Relaxed structures from a DFT study of Co on Zn's site in ZnO (P63mc)

They can include metastable forms and reference structures, such as a clean host or a free molecule. Learned potentials proposed many of the starting structures, and made any amorphous part.

A periodic cell (CoO150Zn149, net moment 3 μB), relaxed in DD-r2SCAN (23.1% exact exchange):
300
Lattice="16.1289 0 0 -8.0644 13.968 0 0 0 15.5288" pbc="T T T"
O -0.001 1.863 1.967
O 3.225 1.863 1.967
O 6.451 1.862 1.967
O 9.677 1.863 1.967
O 12.903 1.862 1.967
O -1.614 4.656 1.967
O 1.612 4.656 1.967
O 4.838 4.656 1.967
O 8.064 4.656 1.967
O 11.29 4.656 1.967
O -3.226 7.45 1.967
O -0.001 7.45 1.967
O 3.225 7.45 1.967
O 6.451 7.45 1.967
O 9.677 7.45 1.967
O -4.839 10.243 1.967
O -1.614 10.243 1.967
O 1.612 10.243 1.967
O 4.838 10.243 1.967
O 8.064 10.243 1.967
O -6.452 13.037 1.975
O -3.226 13.037 1.967
O -0.001 13.037 1.967
O 3.225 13.037 1.967
O 6.451 13.037 1.967
Zn 1.612 0.932 2.585
Zn 4.838 0.931 2.584
Zn 8.064 0.931 2.583
Zn 11.29 0.931 2.583
Zn 14.516 0.931 2.584
Zn -0.001 3.725 2.584
Zn 3.225 3.725 2.584
Zn 6.451 3.725 2.583
Zn 9.677 3.725 2.583
Zn 12.902 3.725 2.583
Zn -1.613 6.519 2.584
Zn 1.612 6.519 2.583
Zn 4.838 6.519 2.584
Zn 8.064 6.518 2.583
Zn 11.289 6.518 2.583
Zn -3.226 9.312 2.584
Zn -0.001 9.312 2.583
Zn 3.225 9.312 2.583
Zn 6.451 9.312 2.584
Zn 9.677 9.312 2.584
Zn -4.839 12.105 2.585
Zn -1.613 12.106 2.584
Zn 1.612 12.106 2.584
Zn 4.838 12.106 2.584
Zn 8.063 12.105 2.585
O 1.612 0.932 4.557
O 4.838 0.931 4.555
O 8.064 0.931 4.555
O 11.29 0.931 4.555
O 14.515 0.931 4.555
O -0.001 3.725 4.555
O 3.225 3.725 4.555
O 6.451 3.725 4.555
O 9.677 3.725 4.555
O 12.902 3.725 4.555
O -1.613 6.519 4.555
O 1.612 6.519 4.555
O 4.838 6.519 4.555
O 8.064 6.518 4.555
O 11.29 6.518 4.555
O -3.226 9.312 4.555
O -0.001 9.312 4.555
O 3.225 9.312 4.555
O 6.451 9.312 4.555
O 9.677 9.312 4.555
O -4.839 12.105 4.557
O -1.613 12.106 4.555
O 1.612 12.106 4.555
O 4.838 12.106 4.555
O 8.063 12.105 4.557
Zn -0.001 1.863 5.172
Zn 3.225 1.863 5.172
Zn 6.451 1.863 5.171
Zn 9.677 1.863 5.172
Zn 12.902 1.863 5.171
Zn -1.614 4.656 5.171
Zn 1.612 4.656 5.171
Zn 4.838 4.656 5.171
Zn 8.064 4.656 5.171
Zn 11.29 4.656 5.171
Zn -3.226 7.45 5.171
Zn -0.001 7.45 5.171
Zn 3.225 7.45 5.171
Zn 6.451 7.45 5.171
Zn 9.677 7.45 5.171
Zn -4.839 10.243 5.172
Zn -1.613 10.243 5.171
Zn 1.612 10.243 5.171
Zn 4.838 10.243 5.171
Zn 8.064 10.243 5.172
Zn -6.452 13.037 5.172
Zn -3.226 13.037 5.172
Zn -0.001 13.037 5.171
Zn 3.225 13.037 5.171
Zn 6.451 13.037 5.172
O 0 1.863 7.144
O 3.225 1.863 7.144
O 6.451 1.863 7.143
O 9.677 1.863 7.143
O 12.902 1.863 7.143
O -1.614 4.656 7.143
O 1.612 4.656 7.143
O 4.838 4.656 7.143
O 8.064 4.656 7.143
O 11.29 4.656 7.143
O -3.226 7.45 7.143
O -0.001 7.45 7.143
O 3.225 7.45 7.143
O 6.451 7.45 7.143
O 9.677 7.45 7.143
O -4.839 10.243 7.144
O -1.613 10.243 7.143
O 1.612 10.243 7.143
O 4.838 10.243 7.143
O 8.064 10.243 7.144
O -6.452 13.037 7.143
O -3.226 13.037 7.144
O -0.001 13.037 7.143
O 3.225 13.037 7.143
O 6.451 13.037 7.144
Zn 1.612 0.931 7.761
Zn 4.838 0.931 7.759
Zn 8.064 0.931 7.76
Zn 11.29 0.931 7.76
Zn 14.515 0.931 7.759
Zn -0.001 3.725 7.759
Zn 3.225 3.725 7.759
Zn 6.451 3.725 7.76
Zn 9.677 3.725 7.76
Zn 12.902 3.725 7.76
Zn -1.614 6.519 7.759
Zn 1.612 6.519 7.759
Zn 4.838 6.519 7.759
Zn 8.064 6.518 7.76
Zn 11.29 6.518 7.76
Zn -3.226 9.312 7.759
Zn -0.001 9.312 7.759
Zn 3.225 9.312 7.759
Zn 6.451 9.312 7.759
Zn 9.677 9.312 7.759
Zn -4.84 12.106 7.761
Zn -1.613 12.106 7.759
Zn 1.612 12.106 7.759
Zn 4.838 12.106 7.759
Zn 8.064 12.106 7.761
O 1.612 0.931 9.733
O 4.838 0.932 9.731
O 8.064 0.931 9.731
O 11.29 0.931 9.731
O 14.515 0.932 9.731
O -0.001 3.725 9.731
O 3.225 3.725 9.731
O 6.451 3.725 9.731
O 9.677 3.725 9.731
O 12.902 3.725 9.731
O -1.613 6.519 9.731
O 1.612 6.519 9.731
O 4.838 6.519 9.731
O 8.064 6.518 9.731
O 11.29 6.518 9.731
O -3.226 9.312 9.731
O -0.001 9.312 9.731
O 3.225 9.312 9.731
O 6.451 9.312 9.731
O 9.677 9.312 9.731
O -4.84 12.106 9.733
O -1.613 12.106 9.731
O 1.612 12.106 9.731
O 4.838 12.106 9.731
O 8.064 12.106 9.733
Zn -0.001 1.863 10.347
Zn 3.226 1.863 10.347
Zn 6.451 1.863 10.348
Zn 9.677 1.863 10.348
Zn 12.902 1.863 10.348
Zn -1.614 4.656 10.347
Zn 1.612 4.656 10.348
Zn 4.838 4.656 10.347
Zn 8.064 4.656 10.348
Zn 11.29 4.656 10.348
Zn -3.226 7.45 10.347
Zn -0.001 7.45 10.347
Zn 3.225 7.45 10.347
Zn 6.451 7.45 10.347
Zn 9.677 7.449 10.348
Zn -4.839 10.243 10.347
Zn -1.613 10.243 10.348
Zn 1.612 10.243 10.348
Zn 4.838 10.243 10.348
Zn 8.064 10.243 10.347
Zn -3.226 13.037 10.347
Zn 0 13.037 10.347
Zn 3.225 13.037 10.347
Zn 6.45 13.037 10.347
Zn -6.452 13.037 10.352
O -0.002 1.864 12.318
O 3.226 1.864 12.318
O 6.451 1.863 12.319
O 9.677 1.863 12.319
O 12.902 1.863 12.319
O -1.614 4.656 12.319
O 1.612 4.656 12.319
O 4.838 4.656 12.319
O 8.064 4.656 12.319
O 11.289 4.656 12.319
O -3.226 7.449 12.319
O -0.001 7.45 12.319
O 3.225 7.45 12.319
O 6.451 7.449 12.319
O 9.677 7.45 12.319
O -4.839 10.242 12.318
O -1.613 10.243 12.319
O 1.612 10.243 12.319
O 4.838 10.243 12.319
O 8.064 10.242 12.318
O -6.452 13.037 12.325
O -3.225 13.038 12.318
O 0 13.037 12.319
O 3.225 13.037 12.319
O 6.449 13.038 12.318
Zn 1.612 0.936 12.934
Zn 4.838 0.931 12.936
Zn 8.064 0.931 12.936
Zn 11.289 0.931 12.936
Zn 14.515 0.931 12.936
Zn -0.001 3.726 12.935
Zn 3.226 3.726 12.935
Zn 6.451 3.725 12.936
Zn 9.677 3.725 12.936
Zn 12.902 3.725 12.936
Zn -1.613 6.519 12.936
Zn 1.612 6.519 12.936
Zn 4.838 6.519 12.936
Zn 8.064 6.518 12.936
Zn 11.29 6.518 12.936
Zn -3.226 9.311 12.935
Zn -0.001 9.312 12.936
Zn 3.225 9.312 12.936
Zn 6.45 9.311 12.935
Zn 9.677 9.312 12.936
Zn -4.836 12.104 12.934
Zn -1.613 12.106 12.935
Zn 1.612 12.106 12.936
Zn 4.837 12.106 12.935
Zn 8.06 12.104 12.934
O 1.612 0.943 14.904
O 4.838 0.931 14.908
O 8.064 0.931 14.907
O 11.289 0.931 14.907
O 14.516 0.931 14.908
O -0.002 3.728 14.907
O 3.226 3.728 14.907
O 6.451 3.725 14.907
O 9.677 3.725 14.907
O 12.902 3.725 14.907
O -1.613 6.519 14.907
O 1.612 6.519 14.907
O 4.838 6.519 14.907
O 8.064 6.518 14.907
O 11.289 6.518 14.907
O -3.225 9.31 14.907
O 0 9.312 14.907
O 3.225 9.312 14.907
O 6.449 9.31 14.907
O 9.677 9.312 14.908
O -4.829 12.1 14.904
O -1.611 12.105 14.907
O 1.612 12.105 14.907
O 4.835 12.105 14.907
O 8.053 12.099 14.904
Zn -0.002 1.866 15.524
Zn 3.226 1.866 15.524
Zn 6.451 1.862 15.524
Zn 9.677 1.863 15.524
Zn 12.902 1.862 15.524
Zn -1.614 4.657 15.524
Zn 1.612 4.657 15.524
Zn 4.839 4.657 15.524
Zn 8.064 4.656 15.524
Zn 11.289 4.656 15.524
Zn -3.226 7.449 15.524
Zn -0.001 7.45 15.524
Zn 3.225 7.45 15.524
Zn 6.451 7.448 15.524
Zn 9.677 7.45 15.524
Zn -4.837 10.24 15.524
Zn -1.613 10.243 15.524
Zn 1.612 10.243 15.524
Zn 4.837 10.243 15.524
Zn 8.061 10.24 15.524
Co -6.452 13.037 15.518
Zn -3.223 13.036 15.524
Zn 0 13.037 15.524
Zn 3.224 13.037 15.524
Zn 6.447 13.036 15.524

A periodic cell (CoO150Zn149, charge +1, net moment 4 μB), relaxed in r2SCAN:
300
Lattice="16.1778 0 0 -8.0889 14.0103 0 0 0 15.6339" pbc="T T T"
Zn -0.003 1.858 0.008
Zn 3.238 1.858 0.008
Zn 1.617 4.637 0.022
Zn -1.625 4.668 0.01
Zn 4.859 4.668 0.01
Zn -3.236 7.472 0.001
Zn -0.01 7.472 0.011
Zn 3.244 7.472 0.011
Zn 6.47 7.472 0.001
Zn -4.854 10.273 -0.001
Zn -1.618 10.274 0.004
Zn 1.617 10.282 0.012
Zn 4.852 10.274 0.004
Zn 8.088 10.273 -0.001
Zn -6.472 13.072 0
O 0.001 1.872 1.981
O 3.233 1.872 1.981
O 6.468 1.87 1.975
O 9.706 1.869 1.972
O 12.943 1.87 1.975
O -1.614 4.672 1.981
O 1.617 4.678 1.977
O 4.848 4.672 1.981
O 8.086 4.671 1.973
O 11.326 4.671 1.973
O -3.228 7.47 1.976
O 0.011 7.464 1.97
O 3.223 7.464 1.97
O 6.462 7.47 1.976
O 9.706 7.47 1.972
O -4.852 10.272 1.975
O -1.613 10.269 1.978
O 1.617 10.27 1.982
O 4.847 10.269 1.978
O 8.086 10.272 1.975
O -6.472 13.077 1.977
O -3.235 13.076 1.974
O 0 13.075 1.975
O 3.234 13.075 1.974
O 6.469 13.076 1.974
Zn 1.617 0.931 2.611
Zn 4.854 0.932 2.606
Zn 8.088 0.935 2.601
Zn 11.323 0.935 2.601
Zn 14.558 0.932 2.606
Zn -0.003 3.734 2.618
Zn 3.237 3.734 2.618
Zn 6.471 3.736 2.608
Zn 9.706 3.737 2.601
Zn 12.94 3.736 2.608
Zn -1.617 6.538 2.616
Zn 1.617 6.535 2.639
Zn 4.851 6.538 2.616
Zn 8.088 6.539 2.603
Zn 11.324 6.539 2.603
Zn -3.236 9.339 2.607
Zn 0 9.337 2.614
Zn 3.234 9.337 2.614
Zn 6.47 9.339 2.607
Zn 9.706 9.339 2.602
Zn -4.853 12.141 2.603
Zn -1.618 12.141 2.604
Zn 1.617 12.144 2.607
Zn 4.852 12.141 2.604
Zn 8.087 12.141 2.603
O 1.617 0.936 4.588
O 4.851 0.935 4.584
O 8.088 0.935 4.579
O 11.324 0.935 4.579
O 14.56 0.935 4.584
O 0.002 3.738 4.593
O 3.232 3.738 4.593
O 6.467 3.738 4.585
O 9.706 3.737 4.579
O 12.945 3.738 4.585
O -1.614 6.539 4.591
O 1.617 6.536 4.607
O 4.848 6.539 4.591
O 8.086 6.539 4.581
O 11.326 6.539 4.581
O -3.234 9.339 4.584
O 0.001 9.335 4.589
O 3.233 9.335 4.589
O 6.468 9.339 4.584
O 9.706 9.34 4.579
O -4.853 12.142 4.58
O -1.618 12.14 4.582
O 1.617 12.14 4.585
O 4.852 12.14 4.582
O 8.088 12.142 4.58
Zn -0.002 1.866 5.216
Zn 3.236 1.866 5.216
Zn 6.471 1.868 5.208
Zn 9.706 1.869 5.205
Zn 12.941 1.868 5.208
Zn -1.619 4.669 5.22
Zn 1.617 4.665 5.231
Zn 4.853 4.669 5.22
Zn 8.089 4.671 5.207
Zn 11.323 4.671 5.207
Zn -3.238 7.472 5.212
Zn -0.003 7.473 5.23
Zn 3.237 7.473 5.23
Zn 6.472 7.472 5.212
Zn 9.706 7.472 5.206
Zn -4.855 10.274 5.206
Zn -1.619 10.275 5.211
Zn 1.617 10.275 5.215
Zn 4.853 10.275 5.211
Zn 8.089 10.274 5.206
Zn -6.472 13.074 5.207
Zn -3.236 13.075 5.208
Zn -0.001 13.078 5.207
Zn 3.235 13.078 5.207
Zn 6.47 13.075 5.208
O -0.001 1.87 7.197
O 3.235 1.87 7.197
O 6.47 1.868 7.187
O 9.706 1.869 7.184
O 12.942 1.868 7.187
O -1.616 4.67 7.202
O 1.617 4.668 7.213
O 4.85 4.67 7.202
O 8.088 4.671 7.187
O 11.324 4.671 7.187
O -3.235 7.472 7.193
O 0 7.473 7.211
O 3.234 7.473 7.211
O 6.469 7.472 7.193
O 9.706 7.473 7.186
O -4.854 10.274 7.185
O -1.617 10.274 7.192
O 1.617 10.274 7.197
O 4.851 10.274 7.192
O 8.088 10.274 7.185
O -6.472 13.076 7.187
O -3.236 13.076 7.187
O -0.001 13.078 7.186
O 3.235 13.078 7.186
O 6.471 13.076 7.187
Zn 1.617 0.93 7.814
Zn 4.856 0.932 7.813
Zn 8.09 0.936 7.811
Zn 11.322 0.936 7.811
Zn 14.556 0.932 7.813
Zn -0.004 3.731 7.827
Zn 3.238 3.731 7.827
Zn 6.475 3.734 7.812
Zn 9.706 3.736 7.81
Zn 12.937 3.734 7.812
Zn -1.625 6.538 7.821
Zn 1.617 6.536 7.821
Zn 4.859 6.538 7.821
Zn 8.091 6.538 7.812
Zn 11.321 6.538 7.812
Zn -3.239 9.343 7.811
Zn -0.002 9.348 7.82
Zn 3.236 9.348 7.82
Zn 6.473 9.343 7.812
Zn 9.706 9.341 7.81
Zn -4.854 12.142 7.811
Zn -1.619 12.146 7.812
Zn 1.617 12.149 7.811
Zn 4.853 12.146 7.812
Zn 8.088 12.142 7.811
O 1.617 0.933 9.795
O 4.853 0.935 9.794
O 8.089 0.937 9.791
O 11.323 0.937 9.791
O 14.559 0.935 9.794
O 0.005 3.738 9.819
O 3.229 3.738 9.819
O 6.471 3.737 9.794
O 9.706 3.738 9.79
O 12.941 3.737 9.794
O -1.615 6.541 9.811
O 1.617 6.533 9.818
O 4.849 6.541 9.811
O 8.087 6.539 9.793
O 11.325 6.539 9.793
O -3.236 9.342 9.793
O 0.001 9.339 9.809
O 3.234 9.339 9.809
O 6.47 9.342 9.793
O 9.706 9.341 9.79
O -4.853 12.143 9.791
O -1.617 12.143 9.793
O 1.617 12.146 9.792
O 4.851 12.143 9.793
O 8.087 12.143 9.791
Zn -0.002 1.856 10.419
Zn 3.236 1.856 10.419
Zn 6.473 1.867 10.418
Zn 9.706 1.87 10.417
Zn 12.939 1.867 10.418
Zn -1.628 4.666 10.417
Zn 1.617 4.663 10.409
Zn 4.862 4.666 10.417
Zn 8.091 4.671 10.416
Zn 11.321 4.671 10.416
Zn -3.245 7.478 10.415
Zn -0.005 7.477 10.394
Zn 3.239 7.477 10.394
Zn 6.479 7.478 10.415
Zn 9.706 7.475 10.416
Zn -4.857 10.276 10.416
Zn -1.625 10.281 10.416
Zn 1.617 10.289 10.417
Zn 4.859 10.281 10.416
Zn 8.091 10.276 10.416
Zn -6.472 13.072 10.417
Zn -3.237 13.076 10.416
Zn -0.001 13.082 10.417
Zn 3.236 13.082 10.417
Zn 6.471 13.076 10.416
O 0.007 1.877 12.401
O 3.227 1.877 12.401
O 6.465 1.873 12.397
O 9.706 1.872 12.397
O 12.947 1.873 12.397
O -1.608 4.68 12.4
O 4.842 4.68 12.4
O 8.085 4.677 12.396
O 11.327 4.677 12.396
O -3.214 7.475 12.398
O 0.085 7.451 12.421
O 3.149 7.451 12.421
O 6.448 7.475 12.398
O 9.706 7.474 12.397
O -4.852 10.273 12.396
O -1.61 10.263 12.399
O 1.617 10.276 12.4
O 4.845 10.263 12.399
O 8.087 10.273 12.396
O -6.472 13.076 12.397
O -3.237 13.075 12.397
O -0.003 13.077 12.397
O 3.237 13.077 12.397
O 6.471 13.075 12.397
O 1.617 4.736 12.458
Zn 1.617 0.924 13.033
Zn 4.853 0.93 13.025
Zn 8.087 0.939 13.023
Zn 11.325 0.938 13.023
Zn 14.558 0.93 13.025
Zn -0.028 3.717 13.043
Zn 3.263 3.717 13.043
Zn 6.475 3.738 13.025
Zn 9.706 3.741 13.022
Zn 12.937 3.738 13.025
Zn -1.626 6.535 13.03
Co 1.617 6.526 13.017
Zn 4.86 6.534 13.03
Zn 8.086 6.544 13.022
Zn 11.326 6.544 13.022
Zn -3.241 9.346 13.03
Zn 6.475 9.346 13.03
Zn 9.706 9.342 13.026
Zn 0.003 9.37 13.039
Zn 3.231 9.37 13.039
Zn -4.855 12.141 13.026
Zn -1.619 12.144 13.024
Zn 4.854 12.144 13.024
Zn 8.089 12.141 13.026
Zn 1.617 12.157 13.026
O 1.617 6.516 14.914
O 1.617 0.936 15.008
O 4.852 0.934 15.002
O 8.087 0.935 15.001
O 11.325 0.935 15.001
O 14.56 0.934 15.002
O 0.001 3.738 15.008
O 3.233 3.738 15.008
O 6.467 3.739 15.001
O 9.706 3.739 15
O 12.945 3.739 15.001
O -1.605 6.538 14.996
O 4.84 6.538 14.996
O 8.083 6.54 14.999
O 11.329 6.54 14.999
O -3.231 9.338 15.005
O 0.008 9.327 15.006
O 3.226 9.327 15.006
O 6.465 9.338 15.005
O 9.706 9.34 15.002
O -4.853 12.141 15.003
O -1.615 12.136 15.001
O 1.617 12.139 15.002
O 4.849 12.136 15.001
O 8.087 12.141 15.003
Zn 6.472 1.868 15.632
Zn 9.706 1.87 15.629
Zn 12.94 1.868 15.632
Zn 8.089 4.671 15.631
Zn 11.323 4.671 15.631
Zn 9.706 7.471 15.629
Zn -3.234 13.074 15.631
Zn -0.001 13.079 15.632
Zn 3.235 13.079 15.632
Zn 6.468 13.074 15.631

A periodic cell (CoO150Zn149, net moment 3 μB), relaxed in r2SCAN:
300
Lattice="16.1778 0 0 -8.0889 14.0103 0 0 0 15.6339" pbc="T T T"
Zn -0.001 1.868 -0.001
Zn 3.235 1.868 -0.001
Zn 6.47 1.868 -0.002
Zn 12.942 1.868 -0.002
Zn -1.619 4.67 -0.002
Zn 4.853 4.67 -0.002
Zn -3.236 7.472 -0.001
Zn 6.47 7.472 -0.001
Zn 9.706 7.472 -0.002
Zn -4.854 10.274 -0.001
Zn 8.088 10.274 -0.001
Zn -3.236 13.076 -0.001
Zn 0 13.077 -0.001
Zn 3.235 13.076 -0.002
Zn 6.47 13.076 -0.001
O -0.001 1.868 1.977
O 3.235 1.868 1.977
O 6.47 1.868 1.977
O 9.706 1.868 1.977
O 12.942 1.868 1.977
O -1.618 4.67 1.977
O 1.617 4.67 1.977
O 4.853 4.67 1.977
O 8.088 4.67 1.977
O 11.324 4.67 1.977
O -3.236 7.472 1.977
O -0.001 7.472 1.977
O 3.235 7.472 1.977
O 6.47 7.472 1.977
O 9.706 7.472 1.977
O -4.854 10.274 1.977
O -1.618 10.274 1.977
O 1.617 10.274 1.977
O 4.853 10.274 1.977
O 8.088 10.274 1.977
O -6.472 13.076 1.978
O -3.236 13.076 1.977
O -0.001 13.076 1.977
O 3.235 13.076 1.977
O 6.47 13.076 1.977
Zn 1.617 0.933 2.603
Zn 4.853 0.934 2.604
Zn 8.088 0.934 2.604
Zn 11.324 0.934 2.604
Zn 14.559 0.934 2.604
Zn -0.001 3.736 2.604
Zn 3.235 3.736 2.604
Zn 6.47 3.736 2.604
Zn 9.706 3.736 2.604
Zn 12.942 3.736 2.604
Zn -1.618 6.538 2.604
Zn 1.617 6.538 2.604
Zn 4.853 6.538 2.604
Zn 8.088 6.538 2.604
Zn 11.324 6.538 2.604
Zn -3.236 9.34 2.604
Zn -0.001 9.34 2.604
Zn 3.235 9.34 2.604
Zn 6.47 9.34 2.604
Zn 9.706 9.34 2.604
Zn -4.855 12.143 2.603
Zn -1.618 12.142 2.604
Zn 1.617 12.142 2.604
Zn 4.853 12.142 2.604
Zn 8.089 12.143 2.603
O 1.617 0.934 4.582
O 4.853 0.934 4.583
O 8.088 0.934 4.583
O 11.324 0.934 4.583
O 14.559 0.934 4.583
O -0.001 3.736 4.583
O 3.235 3.736 4.583
O 6.47 3.736 4.583
O 9.706 3.736 4.583
O 12.941 3.736 4.583
O -1.618 6.538 4.583
O 1.617 6.538 4.582
O 4.853 6.538 4.583
O 8.088 6.538 4.583
O 11.324 6.538 4.583
O -3.236 9.34 4.583
O -0.001 9.34 4.582
O 3.235 9.34 4.582
O 6.47 9.34 4.583
O 9.706 9.34 4.583
O -4.854 12.142 4.582
O -1.618 12.142 4.583
O 1.617 12.142 4.583
O 4.853 12.142 4.583
O 8.088 12.142 4.582
Zn 0 1.868 5.21
Zn 3.235 1.868 5.21
Zn 6.471 1.868 5.21
Zn 9.706 1.868 5.21
Zn 12.942 1.868 5.21
Zn -1.618 4.67 5.21
Zn 1.617 4.67 5.21
Zn 4.853 4.67 5.21
Zn 8.088 4.67 5.21
Zn 11.324 4.67 5.21
Zn -3.236 7.472 5.21
Zn -0.001 7.472 5.21
Zn 3.235 7.472 5.21
Zn 6.47 7.472 5.21
Zn 9.706 7.472 5.21
Zn -4.854 10.275 5.21
Zn -1.618 10.274 5.21
Zn 1.617 10.274 5.21
Zn 4.853 10.274 5.21
Zn 8.088 10.275 5.21
Zn -6.472 13.076 5.209
Zn -3.236 13.076 5.21
Zn -0.001 13.076 5.21
Zn 3.235 13.076 5.21
Zn 6.471 13.076 5.21
O -0.001 1.868 7.188
O 3.235 1.868 7.188
O 6.471 1.868 7.188
O 9.706 1.868 7.188
O 12.941 1.868 7.188
O -1.618 4.67 7.188
O 1.617 4.67 7.188
O 4.853 4.67 7.188
O 8.088 4.67 7.188
O 11.324 4.67 7.188
O -3.236 7.472 7.188
O -0.001 7.472 7.188
O 3.235 7.472 7.188
O 6.47 7.472 7.188
O 9.706 7.472 7.188
O -4.854 10.274 7.188
O -1.618 10.274 7.188
O 1.617 10.274 7.188
O 4.853 10.274 7.188
O 8.088 10.274 7.188
O -6.472 13.076 7.188
O -3.236 13.076 7.188
O -0.001 13.076 7.188
O 3.235 13.076 7.188
O 6.47 13.076 7.188
Zn 1.617 0.934 7.815
Zn 4.853 0.934 7.815
Zn 8.088 0.934 7.815
Zn 11.324 0.934 7.815
Zn 14.559 0.934 7.815
Zn -0.001 3.736 7.815
Zn 3.235 3.736 7.815
Zn 6.47 3.736 7.815
Zn 9.706 3.736 7.815
Zn 12.942 3.736 7.815
Zn -1.618 6.538 7.815
Zn 1.617 6.538 7.815
Zn 4.853 6.538 7.815
Zn 8.088 6.538 7.815
Zn 11.324 6.538 7.815
Zn -3.236 9.34 7.815
Zn -0.001 9.34 7.815
Zn 3.235 9.34 7.815
Zn 6.47 9.34 7.815
Zn 9.706 9.34 7.815
Zn -4.854 12.142 7.815
Zn -1.618 12.142 7.815
Zn 1.617 12.142 7.815
Zn 4.853 12.142 7.815
Zn 8.088 12.143 7.815
O 1.617 0.934 9.794
O 4.853 0.934 9.793
O 8.088 0.934 9.794
O 11.324 0.934 9.794
O 14.559 0.934 9.793
O -0.001 3.736 9.794
O 3.235 3.736 9.794
O 6.47 3.736 9.794
O 9.706 3.736 9.794
O 12.942 3.736 9.794
O -1.618 6.538 9.794
O 1.617 6.538 9.794
O 4.853 6.538 9.794
O 8.088 6.538 9.794
O 11.324 6.538 9.794
O -3.236 9.34 9.794
O -0.001 9.34 9.794
O 3.235 9.34 9.794
O 6.47 9.34 9.794
O 9.706 9.34 9.793
O -4.854 12.143 9.794
O -1.618 12.142 9.794
O 1.617 12.142 9.794
O 4.853 12.142 9.794
O 8.088 12.143 9.794
Zn -0.001 1.868 10.42
Zn 3.235 1.868 10.42
Zn 6.47 1.868 10.421
Zn 9.706 1.868 10.421
Zn 12.942 1.868 10.421
Zn -1.618 4.67 10.421
Zn 1.617 4.67 10.421
Zn 4.853 4.67 10.421
Zn 8.088 4.67 10.421
Zn 11.324 4.67 10.421
Zn -3.236 7.472 10.421
Zn -0.001 7.472 10.421
Zn 3.235 7.472 10.421
Zn 6.47 7.472 10.421
Zn 9.706 7.472 10.421
Zn -4.854 10.274 10.42
Zn -1.618 10.274 10.421
Zn 1.617 10.274 10.421
Zn 4.853 10.274 10.421
Zn 8.088 10.274 10.42
Zn -6.472 13.076 10.422
Zn -3.236 13.077 10.42
Zn -0.001 13.076 10.421
Zn 3.235 13.076 10.421
Zn 6.47 13.077 10.42
O -0.001 1.868 12.399
O 3.235 1.868 12.399
O 6.47 1.868 12.4
O 9.706 1.868 12.4
O 12.942 1.868 12.4
O -1.618 4.67 12.399
O 1.617 4.67 12.4
O 4.853 4.67 12.399
O 8.088 4.67 12.4
O 11.324 4.67 12.4
O -3.236 7.472 12.399
O -0.001 7.472 12.399
O 3.235 7.472 12.4
O 6.47 7.472 12.399
O 9.706 7.472 12.4
O -4.854 10.274 12.399
O -1.619 10.274 12.4
O 1.617 10.274 12.399
O 4.853 10.274 12.4
O 8.088 10.274 12.399
O -6.472 13.076 12.401
O -3.236 13.077 12.399
O -0.001 13.076 12.399
O 3.235 13.076 12.399
O 6.47 13.077 12.399
Zn 1.617 0.935 13.027
Zn 4.853 0.934 13.027
Zn 8.088 0.934 13.027
Zn 11.324 0.934 13.027
Zn 14.559 0.934 13.027
Zn -0.001 3.736 13.027
Zn 3.235 3.736 13.027
Zn 6.47 3.736 13.027
Zn 9.706 3.736 13.027
Zn 12.942 3.736 13.027
Zn -1.618 6.538 13.027
Zn 1.617 6.538 13.027
Zn 4.853 6.538 13.027
Zn 8.088 6.538 13.027
Zn 11.324 6.538 13.027
Zn -3.236 9.34 13.027
Zn -0.001 9.34 13.027
Zn 3.235 9.34 13.027
Zn 6.471 9.34 13.027
Zn 9.706 9.34 13.027
Zn -4.853 12.142 13.027
Zn -1.618 12.142 13.027
Zn 1.617 12.142 13.027
Zn 4.853 12.142 13.027
Zn 8.087 12.142 13.027
O 1.617 0.939 15.004
O 4.853 0.934 15.005
O 8.088 0.934 15.005
O 11.324 0.934 15.005
O 14.559 0.934 15.005
O -0.001 3.736 15.005
O 3.235 3.736 15.005
O 6.471 3.736 15.005
O 9.706 3.736 15.005
O 12.942 3.736 15.005
O -1.618 6.538 15.005
O 1.617 6.538 15.005
O 4.853 6.538 15.005
O 8.088 6.538 15.005
O 11.324 6.538 15.005
O -3.236 9.34 15.005
O -0.001 9.34 15.005
O 3.235 9.34 15.005
O 6.471 9.34 15.005
O 9.706 9.34 15.005
O -4.85 12.14 15.004
O -1.618 12.143 15.005
O 1.617 12.142 15.005
O 4.852 12.143 15.005
O 8.084 12.14 15.004
Zn 9.706 1.868 15.632
Zn 1.617 4.67 15.632
Zn 8.088 4.67 15.632
Zn 11.324 4.67 15.632
Zn -0.001 7.472 15.632
Zn 3.235 7.472 15.632
Zn -1.619 10.274 15.632
Zn 1.617 10.274 15.632
Zn 4.853 10.274 15.632
Co -6.472 13.076 15.626
